Relaxed structures from a DFT study of an adlayer of OH on Ni/Si-terminated NiSi(010) (axes b < a < c)

They can include metastable forms and reference structures, such as a clean host or a free molecule. Learned potentials proposed many of the starting structures, and made any amorphous part.

A slab (H8Ni40O8Si40), relaxed in rev-vdW-DF2 with the first 32 atoms held:
96
Lattice="11.2008 0 0 -5.6004 10.3126 0 0 0 22.5" pbc="T T F"
Ni 1.742 0.04 6
Ni 7.342 0.04 6
Si -0.473 0.931 6
Si 5.128 0.931 6
Ni 1.058 2.618 6
Ni 6.659 2.618 6
Si 3.273 3.509 6
Si 8.873 3.509 6
Ni 1.742 5.196 6
Ni 7.343 5.196 6
Si -0.473 6.087 6
Si 5.128 6.087 6
Ni 1.058 7.774 6
Ni 6.659 7.774 6
Si -2.328 8.666 6
Si 3.273 8.666 6
Si 2.328 1.647 7.682
Si 7.928 1.647 7.682
Ni -1.058 2.538 7.682
Ni 4.542 2.538 7.682
Si 0.473 4.225 7.682
Si 6.073 4.225 7.682
Ni -1.742 5.117 7.682
Ni 3.858 5.117 7.682
Si -3.273 6.803 7.682
Si 2.328 6.803 7.682
Ni -1.058 7.695 7.682
Ni 4.542 7.695 7.682
Si 0.473 9.382 7.682
Si 6.073 9.382 7.682
Ni -1.742 10.273 7.682
Ni 3.858 10.273 7.682
Ni 1.742 0.046 9.365
Ni 7.343 0.046 9.365
Si -0.473 0.939 9.352
Si 5.128 0.939 9.352
Ni 1.057 2.63 9.364
Ni 6.657 2.63 9.364
Si 3.272 3.513 9.351
Si 8.873 3.513 9.351
Ni 1.742 5.202 9.365
Ni 7.343 5.202 9.364
Si -0.473 6.096 9.351
Si 5.128 6.096 9.351
Ni 1.057 7.786 9.364
Ni 6.657 7.786 9.363
Si -2.328 8.669 9.351
Si 3.272 8.669 9.351
Si 2.416 1.656 10.982
Si 8.016 1.656 10.982
Si 0.377 4.236 10.985
Si 5.978 4.236 10.984
Ni -1.725 5.099 11.048
Ni 3.876 5.099 11.047
Si -3.184 6.813 10.982
Si 2.416 6.813 10.982
Si 0.377 9.393 10.984
Si 5.978 9.393 10.984
Ni -1.725 10.255 11.047
Ni 3.876 10.256 11.049
Ni -1.079 2.518 11.053
Ni 4.521 2.518 11.053
Ni -1.079 7.674 11.053
Ni 4.521 7.675 11.052
Ni 1.709 0.086 12.39
Ni 7.309 0.086 12.39
Ni 1.093 2.67 12.389
Ni 6.692 2.669 12.39
Ni 1.709 5.243 12.39
Ni 7.309 5.242 12.39
Ni 1.093 7.826 12.389
Ni 6.692 7.826 12.389
Si -0.376 0.963 12.685
Si 5.224 0.962 12.685
Si 3.179 3.54 12.691
Si 8.778 3.539 12.691
Si -0.375 6.119 12.685
Si 5.224 6.119 12.684
Si -2.423 8.695 12.691
Si 3.178 8.696 12.691
O 4.635 0.949 14.254
O 10.236 0.95 14.254
O -1.835 3.528 14.261
O 3.767 3.528 14.261
O -0.965 6.105 14.253
O 4.634 6.105 14.253
O -1.833 8.684 14.26
O 3.767 8.684 14.26
H 4.356 0.056 14.579
H 9.957 0.057 14.58
H 4.054 2.637 14.584
H 9.655 2.637 14.582
H -1.245 5.211 14.578
H 4.356 5.212 14.578
H -1.545 7.792 14.581
H 4.054 7.792 14.581

A slab (H8Ni40O8Si40), relaxed in rev-vdW-DF2 with the first 32 atoms held:
96
Lattice="11.2008 0 0 -5.6004 10.3126 0 0 0 22.5" pbc="T T F"
Ni 1.742 0.04 6
Ni 7.342 0.04 6
Si -0.473 0.931 6
Si 5.128 0.931 6
Ni 1.058 2.618 6
Ni 6.659 2.618 6
Si 3.273 3.509 6
Si 8.873 3.509 6
Ni 1.742 5.196 6
Ni 7.343 5.196 6
Si -0.473 6.087 6
Si 5.128 6.087 6
Ni 1.058 7.774 6
Ni 6.659 7.774 6
Si -2.328 8.666 6
Si 3.273 8.666 6
Si 2.328 1.647 7.682
Si 7.928 1.647 7.682
Ni -1.058 2.538 7.682
Ni 4.542 2.538 7.682
Si 0.473 4.225 7.682
Si 6.073 4.225 7.682
Ni -1.742 5.117 7.682
Ni 3.858 5.117 7.682
Si -3.273 6.803 7.682
Si 2.328 6.803 7.682
Ni -1.058 7.695 7.682
Ni 4.542 7.695 7.682
Si 0.473 9.382 7.682
Si 6.073 9.382 7.682
Ni -1.742 10.273 7.682
Ni 3.858 10.273 7.682
Si 8.868 3.516 9.347
Si -0.472 6.099 9.347
Si -2.328 8.667 9.35
Ni 1.741 0.041 9.367
Ni 7.35 0.042 9.365
Si -0.478 0.936 9.355
Si 5.131 0.938 9.351
Ni 1.055 2.629 9.362
Ni 6.654 2.632 9.364
Si 3.276 3.517 9.351
Ni 1.744 5.203 9.359
Ni 7.34 5.206 9.364
Si 5.119 6.098 9.36
Ni 1.06 7.785 9.361
Ni 6.654 7.781 9.359
Si 3.283 8.668 9.365
Si 2.427 1.657 10.964
Si 8.015 1.658 10.977
Ni -1.083 2.525 11.044
Si 0.376 4.248 10.977
Si 5.976 4.246 10.989
Ni -1.725 5.107 11.04
Si -3.191 6.82 10.985
Si 2.409 6.807 10.985
Si 0.382 9.388 10.98
Si 5.974 9.372 10.978
Ni -1.72 10.252 11.044
Ni 4.525 2.521 11.054
Ni 3.874 5.098 11.058
Ni -1.081 7.675 11.053
Ni 4.511 7.664 11.086
Ni 3.875 10.253 11.075
Ni 1.718 0.082 12.362
Ni 7.308 0.09 12.383
Ni 1.089 2.667 12.358
Ni 6.69 2.669 12.385
Ni 1.706 5.237 12.399
Ni 7.313 5.249 12.387
Ni 1.091 7.824 12.392
Ni 6.685 7.821 12.408
Si -0.353 0.957 12.647
Si 5.231 0.957 12.68
Si 3.165 3.522 12.693
Si 8.773 3.547 12.675
Si -0.379 6.119 12.682
Si 5.22 6.11 12.735
Si -2.427 8.693 12.691
Si 3.17 8.693 12.73
O 4.652 0.918 14.254
O 10.346 0.933 14.307
O 3.713 3.437 14.271
O -1.845 3.534 14.251
O 4.692 5.956 14.283
O -0.97 6.112 14.251
O -1.842 8.68 14.264
O 3.661 8.695 14.307
H 4.374 0.017 14.564
H 4.026 2.538 14.553
H 9.67 2.651 14.559
H 4.422 5.047 14.562
H -1.254 5.222 14.578
H -1.547 7.789 14.581
H 3.999 9.577 14.584
H -0.065 0.884 14.879

A slab (H9Ni40O9Si40), relaxed in rev-vdW-DF2 with the first 32 atoms held:
98
Lattice="11.2008 0 0 -5.6004 10.3126 0 0 0 22.5" pbc="T T F"
Ni 1.742 0.04 6
Ni 7.342 0.04 6
Si -0.473 0.931 6
Si 5.128 0.931 6
Ni 1.058 2.618 6
Ni 6.659 2.618 6
Si 3.273 3.509 6
Si 8.873 3.509 6
Ni 1.742 5.196 6
Ni 7.343 5.196 6
Si -0.473 6.087 6
Si 5.128 6.087 6
Ni 1.058 7.774 6
Ni 6.659 7.774 6
Si -2.328 8.666 6
Si 3.273 8.666 6
Si 2.328 1.647 7.682
Si 7.928 1.647 7.682
Ni -1.058 2.538 7.682
Ni 4.542 2.538 7.682
Si 0.473 4.225 7.682
Si 6.073 4.225 7.682
Ni -1.742 5.117 7.682
Ni 3.858 5.117 7.682
Si -3.273 6.803 7.682
Si 2.328 6.803 7.682
Ni -1.058 7.695 7.682
Ni 4.542 7.695 7.682
Si 0.473 9.382 7.682
Si 6.073 9.382 7.682
Ni -1.742 10.273 7.682
Ni 3.858 10.273 7.682
Si 5.138 0.95 9.345
Si 3.268 3.506 9.339
Si 5.126 6.091 9.338
Ni 6.648 7.787 9.346
Ni 1.734 0.039 9.384
Ni 7.349 0.046 9.373
Si -0.471 0.93 9.362
Ni 1.052 2.626 9.366
Ni 6.664 2.641 9.367
Si 8.878 3.515 9.352
Ni 1.737 5.201 9.362
Ni 7.346 5.207 9.358
Si -0.48 6.103 9.356
Ni 1.059 7.79 9.366
Si -2.327 8.676 9.351
Si 3.292 8.678 9.363
Si 2.414 1.666 10.982
Si 8.022 1.659 10.987
Ni 4.529 2.533 11.049
Si 0.364 4.248 10.978
Si 6.003 4.262 11.001
Ni 3.862 5.085 11.016
Si -3.222 6.816 10.959
Si 2.427 6.819 10.965
Si 0.368 9.392 10.983
Ni -1.724 10.277 11.032
Ni -1.084 2.527 11.061
Ni -1.747 5.109 11.064
Ni -1.105 7.669 11.071
Ni 4.553 7.675 11.073
Si 6.031 9.361 11.058
Ni 3.902 10.256 11.07
Ni 1.733 0.121 12.434
Ni 7.309 0.085 12.382
Ni 1.085 2.685 12.386
Ni 6.697 2.678 12.392
Ni 1.719 5.246 12.368
Ni 1.102 7.826 12.373
Ni 7.264 5.285 12.531
Ni 6.704 7.763 12.545
Si -0.371 0.979 12.7
Si 5.23 0.977 12.675
Si 3.172 3.532 12.679
Si 8.767 3.572 12.71
Si -0.359 6.118 12.691
Si 5.078 6.088 12.655
Si 3.18 8.703 12.697
Si -2.381 8.755 12.677
O 7.437 6.594 14.003
O 4.651 0.978 14.25
O -1.762 8.723 14.229
O 10.239 0.963 14.269
O -1.84 3.544 14.273
O 3.752 3.526 14.255
O -0.857 6.12 14.283
O 4.598 6.069 14.27
O 3.759 8.694 14.274
H 4.395 0.082 14.587
H 9.95 0.074 14.593
H 4.06 2.637 14.569
H 9.651 2.65 14.587
H 4.296 5.17 14.571
H -1.234 5.265 14.603
H 6.713 6.425 14.64
H -1.565 7.812 14.566
H 4.003 7.8 14.614

A slab (H9Ni40O9Si40), relaxed in rev-vdW-DF2 with the first 32 atoms held:
98
Lattice="11.2008 0 0 -5.6004 10.3126 0 0 0 22.5" pbc="T T F"
Ni 1.742 0.04 6
Ni 7.342 0.04 6
Si -0.473 0.931 6
Si 5.128 0.931 6
Ni 1.058 2.618 6
Ni 6.659 2.618 6
Si 3.273 3.509 6
Si 8.873 3.509 6
Ni 1.742 5.196 6
Ni 7.343 5.196 6
Si -0.473 6.087 6
Si 5.128 6.087 6
Ni 1.058 7.774 6
Ni 6.659 7.774 6
Si -2.328 8.666 6
Si 3.273 8.666 6
Si 2.328 1.647 7.682
Si 7.928 1.647 7.682
Ni -1.058 2.538 7.682
Ni 4.542 2.538 7.682
Si 0.473 4.225 7.682
Si 6.073 4.225 7.682
Ni -1.742 5.117 7.682
Ni 3.858 5.117 7.682
Si -3.273 6.803 7.682
Si 2.328 6.803 7.682
Ni -1.058 7.695 7.682
Ni 4.542 7.695 7.682
Si 0.473 9.382 7.682
Si 6.073 9.382 7.682
Ni -1.742 10.273 7.682
Ni 3.858 10.273 7.682
Ni 7.35 0.04 9.312
Si 5.132 0.943 9.342
Si -0.466 0.953 9.327
Si 3.273 3.527 9.346
Si -0.471 6.094 9.347
Si 5.129 6.106 9.349
Ni 1.727 0.041 9.388
Ni 1.052 2.635 9.361
Ni 6.651 2.628 9.368
Si 8.86 3.499 9.361
Ni 1.743 5.21 9.37
Ni 7.348 5.209 9.37
Ni 1.061 7.79 9.397
Ni 6.684 7.784 9.353
Si 3.28 8.644 9.363
Si -2.314 8.679 9.354
Ni 3.839 10.258 10.926
Si 7.943 1.604 11.016
Si 2.423 1.668 10.962
Ni 4.515 2.543 11.05
Si 0.365 4.229 10.984
Si 5.989 4.243 10.982
Ni -1.714 5.103 11.047
Si -3.148 6.838 10.981
Si 2.437 6.827 10.989
Ni 4.519 7.612 11.028
Si 5.91 9.353 10.986
Si 0.429 9.461 10.988
Ni -1.704 10.269 11.041
Ni -1.122 2.498 11.072
Ni 3.88 5.1 11.068
Ni -1.035 7.704 11.051
Ni 1.71 0.07 12.322
Ni 1.067 2.65 12.368
Ni 6.673 2.692 12.418
Ni 1.697 5.257 12.385
Ni 7.341 5.251 12.367
Ni 1.095 7.844 12.414
Ni 6.691 7.819 12.383
Ni 7.233 0.082 12.558
Si -0.368 0.904 12.598
Si 5.162 1.011 12.677
Si 3.135 3.533 12.683
Si 8.775 3.54 12.689
Si -0.379 6.146 12.696
Si 5.261 6.104 12.694
Si -2.421 8.702 12.678
Si 2.353 8.6 14.007
O 10.27 0.82 14.232
O 4.596 0.96 14.253
O -1.832 3.525 14.268
O 3.688 3.482 14.272
O 4.746 5.895 14.278
O -0.975 6.121 14.264
O -1.861 8.697 14.262
H 4.418 4.977 14.506
H 4.323 0.058 14.563
H 3.997 2.587 14.571
H -1.406 2.689 14.558
H -1.282 5.23 14.569
H -1.563 7.808 14.581
O 2.184 10.18 14.571
H 8.66 0.302 14.749
H 10.897 0.32 14.789
H 3.949 7.156 14.796
O 3.529 8.056 14.973

A slab (H9Ni40O9Si40), relaxed in rev-vdW-DF2 with the first 32 atoms held:
98
Lattice="11.2008 0 0 -5.6004 10.3126 0 0 0 22.5" pbc="T T F"
Ni 1.742 0.04 6
Ni 7.342 0.04 6
Si -0.473 0.931 6
Si 5.128 0.931 6
Ni 1.058 2.618 6
Ni 6.659 2.618 6
Si 3.273 3.509 6
Si 8.873 3.509 6
Ni 1.742 5.196 6
Ni 7.343 5.196 6
Si -0.473 6.087 6
Si 5.128 6.087 6
Ni 1.058 7.774 6
Ni 6.659 7.774 6
Si -2.328 8.666 6
Si 3.273 8.666 6
Si 2.328 1.647 7.682
Si 7.928 1.647 7.682
Ni -1.058 2.538 7.682
Ni 4.542 2.538 7.682
Si 0.473 4.225 7.682
Si 6.073 4.225 7.682
Ni -1.742 5.117 7.682
Ni 3.858 5.117 7.682
Si -3.273 6.803 7.682
Si 2.328 6.803 7.682
Ni -1.058 7.695 7.682
Ni 4.542 7.695 7.682
Si 0.473 9.382 7.682
Si 6.073 9.382 7.682
Ni -1.742 10.273 7.682
Ni 3.858 10.273 7.682
Ni 1.756 0.048 9.339
Si -0.468 0.946 9.348
Si 8.858 3.529 9.338
Si -0.461 6.092 9.335
Si -2.321 8.67 9.341
Ni 7.338 0.047 9.372
Si 5.102 0.942 9.369
Ni 1.068 2.621 9.39
Ni 6.648 2.625 9.37
Si 3.27 3.496 9.362
Ni 1.75 5.196 9.36
Ni 7.333 5.215 9.365
Si 5.118 6.097 9.355
Ni 1.064 7.788 9.364
Ni 6.654 7.79 9.359
Si 3.278 8.672 9.357
Si 8.033 1.661 10.976
Ni -1.078 2.558 11.02
Si 5.96 4.231 10.98
Si 0.39 4.26 10.985
Ni -1.721 5.127 11.035
Si -3.198 6.843 10.988
Si 2.423 6.816 10.977
Ni -1.054 7.669 11.03
Si 0.373 9.396 10.983
Si 6.014 9.399 10.955
Si 2.352 1.601 11.075
Ni 4.49 2.506 11.077
Ni 3.87 5.096 11.054
Ni 4.535 7.678 11.074
Ni -1.761 10.248 11.088
Ni 3.901 10.251 11.054
Ni 7.32 0.084 12.37
Ni 1.051 2.701 12.427
Ni 6.695 2.666 12.375
Ni 1.72 5.259 12.406
Ni 7.303 5.251 12.359
Ni 1.116 7.843 12.4
Ni 6.718 7.843 12.5
Ni 1.636 0.023 12.582
Si 5.237 0.959 12.697
Si -0.462 1.054 12.675
Si 3.158 3.531 12.705
Si 8.774 3.574 12.666
Si -0.36 6.132 12.676
Si 5.225 6.117 12.716
Si -2.316 8.662 12.659
Si 3.202 8.699 12.725
O -4.754 9.078 14.039
O 10.101 1.093 14.222
O -1.871 3.619 14.247
O -0.952 6.128 14.244
O 4.662 0.924 14.273
O 3.73 3.469 14.276
O 4.693 6.001 14.27
O -1.853 8.642 14.278
O 3.8 8.81 14.276
H 4.791 8.691 14.365
H 9.718 0.228 14.525
H 4.394 0.028 14.596
H 4.033 2.575 14.577
H 9.602 2.725 14.584
H 4.415 5.098 14.564
H -1.265 5.237 14.554
H -1.529 7.747 14.571
H -4.053 8.89 14.694

A slab (H9Ni40O9Si40), relaxed in rev-vdW-DF2 with the first 32 atoms held:
98
Lattice="11.2008 0 0 -5.6004 10.3126 0 0 0 22.5" pbc="T T F"
Ni 1.742 0.04 6
Ni 7.342 0.04 6
Si -0.473 0.931 6
Si 5.128 0.931 6
Ni 1.058 2.618 6
Ni 6.659 2.618 6
Si 3.273 3.509 6
Si 8.873 3.509 6
Ni 1.742 5.196 6
Ni 7.343 5.196 6
Si -0.473 6.087 6
Si 5.128 6.087 6
Ni 1.058 7.774 6
Ni 6.659 7.774 6
Si -2.328 8.666 6
Si 3.273 8.666 6
Si 2.328 1.647 7.682
Si 7.928 1.647 7.682
Ni -1.058 2.538 7.682
Ni 4.542 2.538 7.682
Si 0.473 4.225 7.682
Si 6.073 4.225 7.682
Ni -1.742 5.117 7.682
Ni 3.858 5.117 7.682
Si -3.273 6.803 7.682
Si 2.328 6.803 7.682
Ni -1.058 7.695 7.682
Ni 4.542 7.695 7.682
Si 0.473 9.382 7.682
Si 6.073 9.382 7.682
Ni -1.742 10.273 7.682
Ni 3.858 10.273 7.682
Si -0.434 0.967 9.301
Si 5.137 6.094 9.34
Ni 6.684 7.787 9.347
Si 3.25 8.637 9.336
Ni 7.327 0.046 9.353
Ni 1.742 0.051 9.388
Si 5.113 0.958 9.352
Ni 1.071 2.646 9.368
Ni 6.649 2.638 9.368
Si 3.285 3.523 9.358
Si 8.86 3.514 9.351
Ni 1.743 5.203 9.375
Ni 7.344 5.209 9.371
Si -0.481 6.081 9.354
Ni 1.046 7.768 9.394
Si -2.317 8.683 9.356
Ni 3.845 10.272 10.83
Si 0.383 9.416 10.942
Si 7.973 1.645 10.995
Si 2.427 1.673 10.996
Ni -1.108 2.512 11.042
Si 0.374 4.232 10.999
Si 5.994 4.241 11.005
Si -3.175 6.824 10.986
Si 2.463 6.832 10.987
Ni 4.534 7.627 10.969
Ni -1.073 7.681 11.044
Si 5.911 9.377 10.971
Ni 4.527 2.536 11.071
Ni -1.722 5.1 11.07
Ni 3.886 5.099 11.065
Ni -1.697 10.273 11.085
Ni 1.682 0.081 12.345
Ni 1.068 7.823 12.342
Ni 1.055 2.645 12.397
Ni 6.696 2.676 12.426
Ni 1.702 5.277 12.393
Ni 7.308 5.264 12.414
Ni 6.675 7.837 12.368
Ni 1.724 10.307 12.451
Si -0.423 0.9 12.587
Si 5.24 0.984 12.715
Si 8.777 3.544 12.692
Si 3.141 3.55 12.696
Si -0.386 6.143 12.713
Si 5.212 6.161 12.684
Si -2.442 8.706 12.688
O 9.974 0.724 14.047
O 4.588 6.159 14.244
Si 1.908 8.701 14.152
O 4.64 0.965 14.273
O -1.813 3.487 14.258
O 3.726 3.55 14.269
O -0.974 6.106 14.281
O -1.898 8.709 14.268
H 4.257 10.123 14.415
H 4.378 0.069 14.606
H 9.581 2.58 14.585
H 4.029 2.665 14.594
H -1.256 5.213 14.597
H 4.292 5.271 14.57
H 3.903 7.677 14.628
H -1.56 7.847 14.611
O 3.419 8.531 14.817
O 0.918 8.961 15.449
H 1.337 8.842 16.319

A slab (H10Ni40O10Si40), relaxed in rev-vdW-DF2 with the first 32 atoms held:
100
Lattice="11.2008 0 0 -5.6004 10.3126 0 0 0 22.5" pbc="T T F"
Ni 1.742 0.04 6
Ni 7.342 0.04 6
Si -0.473 0.931 6
Si 5.128 0.931 6
Ni 1.058 2.618 6
Ni 6.659 2.618 6
Si 3.273 3.509 6
Si 8.873 3.509 6
Ni 1.742 5.196 6
Ni 7.343 5.196 6
Si -0.473 6.087 6
Si 5.128 6.087 6
Ni 1.058 7.774 6
Ni 6.659 7.774 6
Si -2.328 8.666 6
Si 3.273 8.666 6
Si 2.328 1.647 7.682
Si 7.928 1.647 7.682
Ni -1.058 2.538 7.682
Ni 4.542 2.538 7.682
Si 0.473 4.225 7.682
Si 6.073 4.225 7.682
Ni -1.742 5.117 7.682
Ni 3.858 5.117 7.682
Si -3.273 6.803 7.682
Si 2.328 6.803 7.682
Ni -1.058 7.695 7.682
Ni 4.542 7.695 7.682
Si 0.473 9.382 7.682
Si 6.073 9.382 7.682
Ni -1.742 10.273 7.682
Ni 3.858 10.273 7.682
Ni 7.357 0.047 9.334
Si 5.141 0.928 9.349
Si 3.26 3.518 9.337
Si -0.479 6.116 9.339
Si 5.152 6.107 9.331
Ni 1.051 7.815 9.336
Ni 1.721 0.033 9.369
Si 10.65 0.909 9.428
Ni 1.026 2.6 9.352
Ni 6.662 2.615 9.377
Si 8.861 3.488 9.362
Ni 1.734 5.205 9.357
Ni 7.357 5.212 9.37
Ni 6.698 7.792 9.355
Si -2.295 8.687 9.364
Si 3.303 8.723 9.395
Si 2.442 1.651 10.924
Si 0.321 4.216 10.923
Si 2.406 6.849 10.896
Si 7.951 1.58 11.045
Ni 4.527 2.539 11.037
Si 5.986 4.248 10.96
Ni -1.748 5.107 11.033
Ni 3.881 5.125 11.025
Si -3.146 6.858 11.005
Ni 4.525 7.633 10.994
Si 5.954 9.372 10.98
Ni -1.681 10.26 11.049
Ni -1.128 2.485 11.099
Ni -0.995 7.715 11.076
Si 0.478 9.45 11.052
Ni 3.834 10.165 11.361
Ni 1.74 0.097 12.333
Ni 1.133 2.702 12.316
Ni 1.695 5.228 12.262
Ni 6.659 2.72 12.42
Ni 7.302 5.271 12.379
Ni 6.695 7.844 12.41
Ni 1.138 7.792 12.476
Ni 7.203 0.16 12.626
Si -0.374 6.095 12.641
Si -0.281 1.024 12.709
Si 5.142 1.031 12.71
Si 3.187 3.568 12.665
Si 8.755 3.569 12.702
Si 5.231 6.129 12.652
Si -2.401 8.715 12.688
Si 3.459 9.236 13.536
O 2.524 7.842 13.843
H 3.076 7.02 13.997
O -0.912 6.129 14.227
O 4.519 6.112 14.201
O 4.522 1.016 14.271
O -1.881 3.621 14.29
O 3.74 3.582 14.256
O -1.817 8.697 14.261
O -0.652 1.26 14.37
H 4.323 5.186 14.523
H -1.28 5.257 14.534
O 4.841 8.92 14.451
O 2.482 10.264 14.51
H 4.294 0.112 14.602
H 4.005 2.689 14.597
H -1.314 2.862 14.573
H -1.496 7.807 14.558
H 8.521 0.797 14.729
H 4.889 8.016 14.823
H 10.878 0.523 14.929

A slab (H10Ni40O10Si40), relaxed in rev-vdW-DF2 with the first 32 atoms held:
100
Lattice="11.2008 0 0 -5.6004 10.3126 0 0 0 22.5" pbc="T T F"
Ni 1.742 0.04 6
Ni 7.342 0.04 6
Si -0.473 0.931 6
Si 5.128 0.931 6
Ni 1.058 2.618 6
Ni 6.659 2.618 6
Si 3.273 3.509 6
Si 8.873 3.509 6
Ni 1.742 5.196 6
Ni 7.343 5.196 6
Si -0.473 6.087 6
Si 5.128 6.087 6
Ni 1.058 7.774 6
Ni 6.659 7.774 6
Si -2.328 8.666 6
Si 3.273 8.666 6
Si 2.328 1.647 7.682
Si 7.928 1.647 7.682
Ni -1.058 2.538 7.682
Ni 4.542 2.538 7.682
Si 0.473 4.225 7.682
Si 6.073 4.225 7.682
Ni -1.742 5.117 7.682
Ni 3.858 5.117 7.682
Si -3.273 6.803 7.682
Si 2.328 6.803 7.682
Ni -1.058 7.695 7.682
Ni 4.542 7.695 7.682
Si 0.473 9.382 7.682
Si 6.073 9.382 7.682
Ni -1.742 10.273 7.682
Ni 3.858 10.273 7.682
Ni 1.756 0.076 9.34
Ni 7.308 0.051 9.348
Ni 1.046 2.629 9.345
Si 5.135 6.095 9.34
Si -2.309 8.699 9.342
Si 3.251 8.678 9.332
Si 5.09 0.949 9.372
Si -0.496 0.988 9.384
Ni 6.662 2.613 9.357
Si 3.26 3.494 9.352
Si 8.929 3.477 9.415
Ni 1.737 5.183 9.376
Ni 7.365 5.173 9.362
Si -0.456 6.082 9.359
Ni 1.049 7.806 9.375
Ni 6.669 7.784 9.35
Si 5.94 4.217 10.928
Si -3.103 6.809 10.91
Si 5.992 9.415 10.885
Si 8 1.627 10.963
Si 0.425 4.165 11.042
Ni 3.856 5.099 11.034
Si 2.406 6.811 10.955
Ni -1.036 7.717 11.035
Ni 4.521 7.689 11.024
Ni 3.881 10.215 10.993
Si 2.309 1.694 11.07
Ni 4.469 2.513 11.071
Ni -1.682 5.067 11.066
Si 0.395 9.472 11.054
Ni -1.786 10.299 11.097
Ni -1.084 2.436 11.312
Ni 7.284 5.272 12.274
Ni 6.712 7.8 12.254
Ni 6.671 2.7 12.358
Ni 1.723 5.287 12.421
Ni 1.104 7.845 12.381
Ni 1.651 0.029 12.484
Ni 7.37 0.135 12.51
Ni 1.119 2.706 12.606
Si 5.233 6.118 12.642
Si 5.224 0.995 12.704
Si 3.197 3.578 12.716
Si -0.368 6.161 12.681
Si 3.176 8.65 12.652
Si -2.417 8.668 12.65
Si 8.701 3.628 12.761
Si 10.441 1.328 13.327
O 0.222 0.015 13.844
H 5.295 9.482 13.99
O 8.96 0.962 14.1
O 4.693 6.086 14.236
O 3.885 8.583 14.202
O -1.891 8.711 14.241
O 4.633 0.955 14.276
O 3.796 3.555 14.291
O -0.95 6.227 14.252
O 0.036 2.438 14.444
O 9.054 3.9 14.392
H -1.504 5.432 14.504
H 4.09 7.646 14.485
H -1.523 7.832 14.536
H 4.323 0.054 14.557
H 4.112 2.664 14.589
H 4.409 5.19 14.555
H -1.365 3.41 14.746
H 9.022 0.283 14.803
H 0.554 1.992 15.141

A slab (H10Ni40O10Si40), relaxed in rev-vdW-DF2 with the first 32 atoms held:
100
Lattice="11.2008 0 0 -5.6004 10.3126 0 0 0 22.5" pbc="T T F"
Ni 1.742 0.04 6
Ni 7.342 0.04 6
Si -0.473 0.931 6
Si 5.128 0.931 6
Ni 1.058 2.618 6
Ni 6.659 2.618 6
Si 3.273 3.509 6
Si 8.873 3.509 6
Ni 1.742 5.196 6
Ni 7.343 5.196 6
Si -0.473 6.087 6
Si 5.128 6.087 6
Ni 1.058 7.774 6
Ni 6.659 7.774 6
Si -2.328 8.666 6
Si 3.273 8.666 6
Si 2.328 1.647 7.682
Si 7.928 1.647 7.682
Ni -1.058 2.538 7.682
Ni 4.542 2.538 7.682
Si 0.473 4.225 7.682
Si 6.073 4.225 7.682
Ni -1.742 5.117 7.682
Ni 3.858 5.117 7.682
Si -3.273 6.803 7.682
Si 2.328 6.803 7.682
Ni -1.058 7.695 7.682
Ni 4.542 7.695 7.682
Si 0.473 9.382 7.682
Si 6.073 9.382 7.682
Ni -1.742 10.273 7.682
Ni 3.858 10.273 7.682
Ni 1.748 0.074 9.339
Ni 1.044 2.631 9.334
Si 3.259 3.504 9.346
Ni 7.374 5.172 9.35
Si 5.141 6.103 9.338
Si -2.322 8.687 9.339
Si 3.252 8.688 9.335
Ni 7.303 0.054 9.358
Si -0.504 0.994 9.4
Si 5.096 0.953 9.364
Ni 6.682 2.616 9.367
Si 8.951 3.482 9.429
Ni 1.737 5.19 9.372
Si -0.466 6.069 9.363
Ni 1.042 7.793 9.365
Ni 6.665 7.79 9.356
Si 5.955 4.231 10.925
Si -3.132 6.79 10.922
Si 5.989 9.432 10.904
Si 8.047 1.641 10.981
Si 2.322 1.711 11.044
Ni 4.482 2.519 11.046
Si 0.444 4.173 11.042
Ni 3.871 5.121 11.025
Si 2.411 6.829 10.951
Ni -1.058 7.673 11.039
Ni 4.517 7.705 11.033
Si 0.334 9.427 10.997
Ni 3.877 10.219 11.002
Ni -1.681 5.062 11.097
Ni -1.811 10.286 11.073
Ni -1.038 2.441 11.383
Ni 6.656 2.672 12.328
Ni 7.257 5.279 12.318
Ni 6.702 7.812 12.267
Ni 7.302 0.096 12.389
Ni 1.755 5.3 12.414
Ni 1.101 7.852 12.377
Ni 1.671 0.053 12.477
Ni 1.206 2.751 12.606
Si 5.204 0.969 12.674
Si 3.269 3.604 12.702
Si 8.671 3.606 12.74
Si -0.344 6.14 12.701
Si 5.204 6.151 12.659
Si -2.424 8.662 12.65
Si 3.173 8.712 12.662
Si -0.642 1.523 13.545
O 0.296 0.124 13.872
H 5.34 9.617 14.021
O 4.644 6.163 14.248
O -1.884 8.686 14.237
O 3.884 8.708 14.214
O 4.623 0.947 14.252
O 3.862 3.579 14.279
O -0.908 6.173 14.278
O 8.942 3.894 14.388
O 9.226 1.238 14.535
O 0.3 2.635 14.462
H -1.527 7.807 14.539
H 4.078 7.785 14.539
H 4.325 0.05 14.552
H 4.159 2.683 14.578
H -1.376 5.348 14.58
H 4.396 5.269 14.594
H 9.081 0.305 14.792
H 8.857 3.099 14.956
H 0.833 2.252 15.183
